Relaxed structures from a DFT study of tBuCOOH adsorbed on amorphous Al2O3 with 7.2 OH per nm²

They can include metastable forms and reference structures, such as a clean host or a free molecule. Learned potentials proposed many of the starting structures, and made any amorphous part.

A slab (Al36C5H24O63), relaxed in r2SCAN+rVV10 with the first 52 atoms held:
128
Lattice="10.3634 0 0 -0.0736 10.699 0 0 0 33" pbc="T T F"
H 0.559 4.656 5
H 9.607 0.713 5.199
H 5.632 10.403 5.731
O 0.467 5.129 5.829
O 9.748 10.666 5.761
H 9.216 6.821 6.071
O 5.081 10.394 6.52
H 5.85 3.325 6.611
H 1.074 0.032 6.696
O 8.667 6.339 6.703
O 9.895 2.857 6.856
O 7.309 9.059 6.923
O 7.394 1.112 7.008
O 5.21 2.731 7.013
O 2.407 3.369 7.13
Al 9.449 4.684 7.081
Al 1.776 5.05 7.104
O 2.843 6.349 7.106
Al 8.641 10.293 7.097
O 1.708 0.529 7.281
Al 1.059 2.227 7.485
Al 5.694 1.061 7.626
O 7.882 4.029 7.639
O 9.609 8.793 7.656
Al 5.698 9.097 7.78
Al 8.473 2.212 7.85
Al 8.071 7.673 7.858
O 3.776 9.044 8.201
Al 3.864 3.176 8.336
O 0.419 4.942 8.326
O 9.387 0.712 8.424
Al 3.141 7.388 8.432
O 4.031 1.361 8.509
O 6.329 7.542 8.528
Al 2.936 10.63 8.5
O 5.972 10.427 8.972
Al 6.879 4.149 9.114
O 0.801 2.328 9.245
O 5.134 4.168 9.174
Al 10.305 8.272 9.16
O 1.593 7.613 9.329
O 9.011 7.104 9.36
O 7.605 2.534 9.503
O 2.728 4.054 9.619
Al 0.226 0.58 9.739
O 4.096 6.629 9.674
Al 0.954 4.024 9.782
O 1.936 10.629 9.955
O 7.274 5.504 10.122
Al 5.875 6.843 10.183
O 9.971 9.604 10.252
Al 4.009 4.947 10.604
Al 5.895 10.122 10.646
Al 8.885 5.941 10.721
O 10.045 4.545 10.952
Al 8.033 1.816 11.08
Al 1.993 7.268 11.079
O 9.754 1.326 11.216
O 6.365 8.441 11.205
O 4.393 10.539 11.503
O 6.893 0.567 11.576
O 2.484 5.651 11.569
O 5.246 5.952 11.62
O 4.515 3.541 11.732
O 0.273 7.428 11.657
Al 2.556 10.396 11.685
Al 10.095 9.129 11.897
O 2.75 8.533 12.054
O 7.673 3.135 12.175
O 2.307 1.431 12.33
O 8.602 5.943 12.536
O 0.888 10.223 12.529
Al 0.405 1.201 12.717
Al 6.024 3.323 12.709
Al 3.498 2.589 12.826
Al 9.598 4.368 12.815
Al 7.067 8.467 12.887
Al 5.348 0.228 13.047
O 8.811 8.642 12.955
Al 2.26 5.35 13.309
Al 5.138 6.131 13.319
O 0.271 2.913 13.363
Al 9.965 7.022 13.427
O 5.09 1.917 13.486
O 0.54 5.485 13.523
H 1.199 3.259 13.66
O 2.645 3.741 13.802
O 6.488 7.119 13.85
O 6.614 9.969 13.782
O 9.42 0.903 13.938
O 5.981 4.652 13.916
O 3.503 6.557 13.876
Al 2.858 8.328 13.921
O 3.883 9.992 13.911
O 1.012 8.029 14.145
O 8.629 4.132 14.377
Al 7.63 5.66 14.386
Al 8.046 10.632 14.637
Al 9.161 2.5 14.862
O 8.962 6.817 14.938
H 3.896 10.043 14.884
H 0.878 8.253 15.074
O 7.606 1.542 15.336
H 5.746 4.002 15.269
H 8.696 7.654 15.372
O 3.018 8.583 15.691
O 8.485 9.43 15.813
H 6.871 1.832 15.88
O 7.081 5.543 16.233
H 3.158 7.819 16.249
O 10.04 2.499 16.346
O 5.817 3.709 16.257
H 0.387 3.127 16.473
H 9.025 9.713 16.553
C 6.574 4.593 16.85
H 8.118 2.694 18.046
H 6.41 2.251 18.294
C 6.787 4.402 18.33
H 8.818 5.156 18.306
C 7.2 2.944 18.585
H 7.604 6.393 18.638
H 4.663 4.032 18.678
C 7.875 5.353 18.818
H 5.136 5.734 18.851
C 5.448 4.702 19.027
H 7.384 2.815 19.653
H 8.023 5.209 19.889
H 5.572 4.563 20.102

A slab (Al36C5H24O63), relaxed in r2SCAN+rVV10 with the first 52 atoms held:
128
Lattice="10.3634 0 0 -0.0736 10.699 0 0 0 33" pbc="T T F"
H 0.559 4.656 5
H 9.607 0.713 5.199
H 5.632 10.403 5.731
O 0.467 5.129 5.829
O 9.748 10.666 5.761
H 9.216 6.821 6.071
O 5.081 10.394 6.52
H 5.85 3.325 6.611
H 1.074 0.032 6.696
O 8.667 6.339 6.703
O 9.895 2.857 6.856
O 7.309 9.059 6.923
O 7.394 1.112 7.008
O 5.21 2.731 7.013
O 2.407 3.369 7.13
Al 9.449 4.684 7.081
Al 1.776 5.05 7.104
O 2.843 6.349 7.106
Al 8.641 10.293 7.097
O 1.708 0.529 7.281
Al 1.059 2.227 7.485
Al 5.694 1.061 7.626
O 7.882 4.029 7.639
O 9.609 8.793 7.656
Al 5.698 9.097 7.78
Al 8.473 2.212 7.85
Al 8.071 7.673 7.858
O 3.776 9.044 8.201
Al 3.864 3.176 8.336
O 0.419 4.942 8.326
O 9.387 0.712 8.424
Al 3.141 7.388 8.432
O 4.031 1.361 8.509
O 6.329 7.542 8.528
Al 2.936 10.63 8.5
O 5.972 10.427 8.972
Al 6.879 4.149 9.114
O 0.801 2.328 9.245
O 5.134 4.168 9.174
Al 10.305 8.272 9.16
O 1.593 7.613 9.329
O 9.011 7.104 9.36
O 7.605 2.534 9.503
O 2.728 4.054 9.619
Al 0.226 0.58 9.739
O 4.096 6.629 9.674
Al 0.954 4.024 9.782
O 1.936 10.629 9.955
O 7.274 5.504 10.122
Al 5.875 6.843 10.183
O 9.971 9.604 10.252
Al 4.009 4.947 10.604
Al 5.899 10.11 10.643
Al 8.882 5.944 10.714
O 10.049 4.545 10.948
Al 8.024 1.808 11.079
Al 1.997 7.269 11.08
O 9.752 1.319 11.229
O 6.376 8.437 11.204
O 4.396 10.539 11.495
O 6.901 0.545 11.576
O 2.479 5.648 11.567
O 5.236 5.969 11.619
O 0.283 7.442 11.664
Al 2.562 10.39 11.683
O 4.512 3.554 11.756
Al 10.097 9.133 11.898
O 2.759 8.531 12.052
O 7.656 3.101 12.187
O 2.314 1.428 12.334
O 8.621 5.971 12.512
O 0.897 10.22 12.527
Al 0.426 1.201 12.717
Al 3.504 2.589 12.837
Al 6.025 3.348 12.75
Al 9.628 4.401 12.798
Al 7.072 8.461 12.89
Al 5.352 0.226 13.035
O 8.818 8.663 12.975
Al 2.271 5.354 13.309
Al 5.158 6.125 13.327
O 0.271 2.913 13.373
Al 9.959 7.028 13.431
O 5.091 1.91 13.501
O 0.552 5.499 13.528
H 1.226 3.266 13.655
O 2.605 3.726 13.8
O 6.616 9.973 13.782
O 6.023 4.684 13.899
O 3.51 6.554 13.874
O 6.489 7.138 13.873
Al 2.864 8.319 13.916
O 3.89 9.984 13.904
O 9.486 0.884 14.004
O 1.016 8.029 14.157
O 8.648 4.15 14.317
Al 7.585 5.609 14.409
Al 8.047 10.635 14.623
Al 9.132 2.522 14.773
O 8.945 6.802 14.947
H 3.905 10.021 14.878
H 0.929 8.172 15.108
O 7.582 1.579 15.265
H 8.66 7.652 15.338
H 6.707 1.914 15.467
O 3.011 8.571 15.696
O 8.435 9.46 15.846
O 7.114 5.405 16.229
H 3.324 7.836 16.222
O 9.84 2.779 16.373
H 0.4 3.036 16.428
H 9.054 9.729 16.527
H 9.055 3.924 16.998
H 6.388 7.816 17.088
C 7.673 5.389 17.339
H 5.215 6.595 17.593
O 8.652 4.617 17.671
C 6.061 7.198 17.926
H 8.764 7.761 18.028
C 7.193 6.314 18.443
H 5.722 7.857 18.727
C 8.386 7.182 18.873
H 5.877 4.821 19.333
H 9.195 6.572 19.271
C 6.716 5.457 19.624
H 8.058 7.881 19.645
H 7.519 4.824 20.001
H 6.379 6.112 20.429

A slab (Al36C5H24O63), relaxed in r2SCAN+rVV10 with the first 52 atoms held:
128
Lattice="10.3634 0 0 -0.0736 10.699 0 0 0 33" pbc="T T F"
H 0.559 4.656 5
H 9.607 0.713 5.199
H 5.632 10.403 5.731
O 0.467 5.129 5.829
O 9.748 10.666 5.761
H 9.216 6.821 6.071
O 5.081 10.394 6.52
H 5.85 3.325 6.611
H 1.074 0.032 6.696
O 8.667 6.339 6.703
O 9.895 2.857 6.856
O 7.309 9.059 6.923
O 7.394 1.112 7.008
O 5.21 2.731 7.013
O 2.407 3.369 7.13
Al 9.449 4.684 7.081
Al 1.776 5.05 7.104
O 2.843 6.349 7.106
Al 8.641 10.293 7.097
O 1.708 0.529 7.281
Al 1.059 2.227 7.485
Al 5.694 1.061 7.626
O 7.882 4.029 7.639
O 9.609 8.793 7.656
Al 5.698 9.097 7.78
Al 8.473 2.212 7.85
Al 8.071 7.673 7.858
O 3.776 9.044 8.201
Al 3.864 3.176 8.336
O 0.419 4.942 8.326
O 9.387 0.712 8.424
Al 3.141 7.388 8.432
O 4.031 1.361 8.509
O 6.329 7.542 8.528
Al 2.936 10.63 8.5
O 5.972 10.427 8.972
Al 6.879 4.149 9.114
O 0.801 2.328 9.245
O 5.134 4.168 9.174
Al 10.305 8.272 9.16
O 1.593 7.613 9.329
O 9.011 7.104 9.36
O 7.605 2.534 9.503
O 2.728 4.054 9.619
Al 0.226 0.58 9.739
O 4.096 6.629 9.674
Al 0.954 4.024 9.782
O 1.936 10.629 9.955
O 7.274 5.504 10.122
Al 5.875 6.843 10.183
O 9.971 9.604 10.252
Al 4.009 4.947 10.604
Al 5.9 10.11 10.643
Al 8.882 5.944 10.713
O 10.049 4.545 10.948
Al 8.024 1.809 11.079
Al 1.997 7.269 11.08
O 9.752 1.32 11.228
O 6.377 8.437 11.205
O 4.396 10.539 11.494
O 6.901 0.546 11.576
O 2.479 5.648 11.567
O 5.236 5.969 11.62
O 0.283 7.442 11.664
Al 2.562 10.39 11.682
O 4.513 3.555 11.757
Al 10.097 9.133 11.898
O 2.759 8.531 12.052
O 7.657 3.102 12.187
O 2.315 1.429 12.334
O 8.622 5.972 12.511
O 0.897 10.221 12.526
Al 0.426 1.202 12.716
Al 3.504 2.589 12.837
Al 6.025 3.349 12.752
Al 9.627 4.402 12.798
Al 7.072 8.461 12.891
Al 5.352 0.226 13.035
O 8.818 8.664 12.976
Al 2.27 5.354 13.309
Al 5.158 6.125 13.328
O 0.27 2.914 13.373
Al 9.959 7.028 13.431
O 5.091 1.91 13.501
O 0.552 5.499 13.528
H 1.226 3.267 13.655
O 2.605 3.726 13.8
O 6.616 9.972 13.781
O 6.023 4.684 13.902
O 3.51 6.554 13.874
O 6.489 7.138 13.875
Al 2.865 8.319 13.916
O 3.89 9.985 13.904
O 9.486 0.885 14.002
O 1.016 8.029 14.156
O 8.648 4.151 14.319
Al 7.585 5.609 14.414
Al 8.047 10.635 14.621
Al 9.133 2.522 14.772
O 8.946 6.803 14.947
H 3.905 10.022 14.878
H 0.926 8.177 15.107
O 7.584 1.579 15.266
H 8.661 7.653 15.338
H 6.71 1.913 15.475
O 3.014 8.571 15.695
O 8.437 9.461 15.844
O 7.121 5.404 16.236
H 3.32 7.833 16.221
O 9.843 2.778 16.372
H 0.404 3.032 16.425
H 9.04 9.736 16.537
H 9.065 3.924 16.996
H 6.436 7.845 17.071
C 7.697 5.403 17.338
H 5.258 6.643 17.613
O 8.674 4.627 17.667
C 6.116 7.242 17.923
H 8.835 7.764 17.963
C 7.248 6.353 18.434
H 5.798 7.915 18.721
C 8.459 7.213 18.827
H 9.264 6.6 19.23
H 5.928 4.896 19.378
C 6.783 5.524 19.64
H 8.151 7.936 19.585
H 7.584 4.886 20.011
H 6.474 6.199 20.44

A slab (Al36C5H24O63), relaxed in r2SCAN+rVV10 with the first 52 atoms held:
128
Lattice="10.3634 0 0 -0.0736 10.699 0 0 0 33" pbc="T T F"
H 0.559 4.656 5
H 9.607 0.713 5.199
H 5.632 10.403 5.731
O 0.467 5.129 5.829
O 9.748 10.666 5.761
H 9.216 6.821 6.071
O 5.081 10.394 6.52
H 5.85 3.325 6.611
H 1.074 0.032 6.696
O 8.667 6.339 6.703
O 9.895 2.857 6.856
O 7.309 9.059 6.923
O 7.394 1.112 7.008
O 5.21 2.731 7.013
O 2.407 3.369 7.13
Al 9.449 4.684 7.081
Al 1.776 5.05 7.104
O 2.843 6.349 7.106
Al 8.641 10.293 7.097
O 1.708 0.529 7.281
Al 1.059 2.227 7.485
Al 5.694 1.061 7.626
O 7.882 4.029 7.639
O 9.609 8.793 7.656
Al 5.698 9.097 7.78
Al 8.473 2.212 7.85
Al 8.071 7.673 7.858
O 3.776 9.044 8.201
Al 3.864 3.176 8.336
O 0.419 4.942 8.326
O 9.387 0.712 8.424
Al 3.141 7.388 8.432
O 4.031 1.361 8.509
O 6.329 7.542 8.528
Al 2.936 10.63 8.5
O 5.972 10.427 8.972
Al 6.879 4.149 9.114
O 0.801 2.328 9.245
O 5.134 4.168 9.174
Al 10.305 8.272 9.16
O 1.593 7.613 9.329
O 9.011 7.104 9.36
O 7.605 2.534 9.503
O 2.728 4.054 9.619
Al 0.226 0.58 9.739
O 4.096 6.629 9.674
Al 0.954 4.024 9.782
O 1.936 10.629 9.955
O 7.274 5.504 10.122
Al 5.875 6.843 10.183
O 9.971 9.604 10.252
Al 4.009 4.947 10.604
Al 5.9 10.11 10.643
Al 8.882 5.944 10.713
O 10.049 4.545 10.948
Al 8.024 1.809 11.079
Al 1.997 7.269 11.08
O 9.752 1.32 11.228
O 6.376 8.437 11.205
O 4.396 10.539 11.494
O 6.901 0.546 11.576
O 2.479 5.648 11.567
O 5.236 5.97 11.62
O 0.284 7.443 11.664
Al 2.562 10.39 11.682
O 4.513 3.555 11.757
Al 10.098 9.133 11.898
O 2.759 8.532 12.051
O 7.656 3.102 12.188
O 2.315 1.429 12.333
O 8.622 5.973 12.511
O 0.897 10.222 12.526
Al 0.427 1.202 12.716
Al 3.504 2.59 12.837
Al 6.025 3.349 12.752
Al 9.627 4.402 12.798
Al 7.072 8.461 12.89
Al 5.352 0.227 13.035
O 8.818 8.664 12.976
Al 2.271 5.355 13.309
Al 5.158 6.125 13.328
O 0.27 2.914 13.373
Al 9.959 7.029 13.43
O 5.091 1.911 13.501
O 0.552 5.5 13.528
H 1.226 3.267 13.655
O 2.605 3.727 13.8
O 6.616 9.973 13.781
O 6.023 4.685 13.903
O 3.51 6.554 13.874
O 6.489 7.138 13.875
Al 2.864 8.319 13.916
O 3.89 9.985 13.904
O 9.486 0.886 14.001
O 1.016 8.029 14.156
O 8.648 4.152 14.319
Al 7.584 5.609 14.415
Al 8.047 10.636 14.62
Al 9.133 2.523 14.772
O 8.946 6.803 14.947
H 3.905 10.023 14.878
H 0.926 8.178 15.106
O 7.584 1.579 15.265
H 8.662 7.654 15.337
H 6.711 1.914 15.479
O 3.012 8.572 15.695
O 8.438 9.462 15.843
O 7.125 5.402 16.239
H 3.317 7.833 16.221
O 9.844 2.778 16.371
H 0.406 3.025 16.426
H 9.038 9.738 16.537
H 9.074 3.93 16.994
H 6.5 7.881 17.055
C 7.713 5.415 17.334
H 5.297 6.702 17.593
O 8.691 4.64 17.662
C 6.165 7.286 17.905
H 8.896 7.757 17.968
C 7.277 6.377 18.425
H 5.855 7.967 18.7
C 8.5 7.215 18.828
H 9.289 6.587 19.239
H 5.923 4.946 19.359
C 6.787 5.558 19.627
H 8.199 7.944 19.583
H 7.573 4.905 20.005
H 6.484 6.239 20.424

A slab (Al36C5H24O63), relaxed in r2SCAN+rVV10 with the first 52 atoms held:
128
Lattice="10.3634 0 0 -0.0736 10.699 0 0 0 33" pbc="T T F"
H 0.559 4.656 5
H 9.607 0.713 5.199
H 5.632 10.403 5.731
O 0.467 5.129 5.829
O 9.748 10.666 5.761
H 9.216 6.821 6.071
O 5.081 10.394 6.52
H 5.85 3.325 6.611
H 1.074 0.032 6.696
O 8.667 6.339 6.703
O 9.895 2.857 6.856
O 7.309 9.059 6.923
O 7.394 1.112 7.008
O 5.21 2.731 7.013
O 2.407 3.369 7.13
Al 9.449 4.684 7.081
Al 1.776 5.05 7.104
O 2.843 6.349 7.106
Al 8.641 10.293 7.097
O 1.708 0.529 7.281
Al 1.059 2.227 7.485
Al 5.694 1.061 7.626
O 7.882 4.029 7.639
O 9.609 8.793 7.656
Al 5.698 9.097 7.78
Al 8.473 2.212 7.85
Al 8.071 7.673 7.858
O 3.776 9.044 8.201
Al 3.864 3.176 8.336
O 0.419 4.942 8.326
O 9.387 0.712 8.424
Al 3.141 7.388 8.432
O 4.031 1.361 8.509
O 6.329 7.542 8.528
Al 2.936 10.63 8.5
O 5.972 10.427 8.972
Al 6.879 4.149 9.114
O 0.801 2.328 9.245
O 5.134 4.168 9.174
Al 10.305 8.272 9.16
O 1.593 7.613 9.329
O 9.011 7.104 9.36
O 7.605 2.534 9.503
O 2.728 4.054 9.619
Al 0.226 0.58 9.739
O 4.096 6.629 9.674
Al 0.954 4.024 9.782
O 1.936 10.629 9.955
O 7.274 5.504 10.122
Al 5.875 6.843 10.183
O 9.971 9.604 10.252
Al 4.009 4.947 10.604
Al 5.89 10.117 10.639
Al 8.893 5.931 10.699
O 10.059 4.554 10.951
Al 8.017 1.816 11.085
Al 1.993 7.274 11.089
O 9.743 1.323 11.213
O 6.381 8.441 11.181
O 4.39 10.526 11.497
O 6.892 0.551 11.568
O 2.486 5.657 11.579
O 5.231 5.976 11.625
O 0.27 7.422 11.666
Al 2.554 10.401 11.684
O 4.516 3.567 11.753
Al 10.102 9.124 11.898
O 2.727 8.545 12.079
O 7.631 3.126 12.17
O 2.329 1.416 12.341
O 8.621 5.925 12.513
O 0.872 10.235 12.541
Al 0.396 1.218 12.719
Al 3.508 2.589 12.831
Al 6.011 3.335 12.763
Al 9.687 4.357 12.814
Al 7.07 8.486 12.859
Al 5.361 0.224 13.035
O 8.823 8.623 12.972
O 0.346 2.936 13.271
Al 2.28 5.359 13.322
Al 5.123 6.143 13.331
O 5.086 1.907 13.472
O 0.56 5.519 13.549
Al 9.965 7.038 13.466
H 1.255 3.254 13.628
O 2.682 3.757 13.814
O 6.495 7.135 13.804
O 6.636 9.967 13.754
O 9.404 0.955 13.946
O 6.04 4.71 13.913
O 3.49 6.593 13.899
O 3.949 9.918 13.936
Al 2.857 8.36 13.957
Al 7.639 5.621 14.086
O 0.978 8.067 14.193
O 8.642 4.117 14.334
Al 8.064 10.609 14.619
Al 9.023 2.486 14.924
O 8.857 6.721 14.941
H 4.168 10.111 14.874
H 0.703 8.555 14.98
O 7.538 1.459 15.358
H 8.587 7.569 15.351
O 8.614 9.377 15.725
H 6.678 1.532 15.8
O 2.992 8.564 15.768
O 4.994 0.487 16.172
O 10.005 2.521 16.329
H 2.774 3.054 16.332
H 2.801 7.782 16.289
H 5.307 3.162 16.381
H 0.088 3.335 16.557
H 8.779 9.634 16.634
H 3.056 9.796 16.638
C 4.103 0.756 16.981
O 3.019 10.656 17.214
C 2.778 2.797 17.395
C 5.28 2.912 17.445
H 1.894 2.198 17.606
H 6.214 2.418 17.72
C 4.065 2.051 17.777
H 2.724 3.726 17.97
H 5.225 3.848 18.005
C 4.044 1.709 19.273
H 3.167 1.115 19.524
H 4.938 1.153 19.564
H 4.017 2.633 19.854
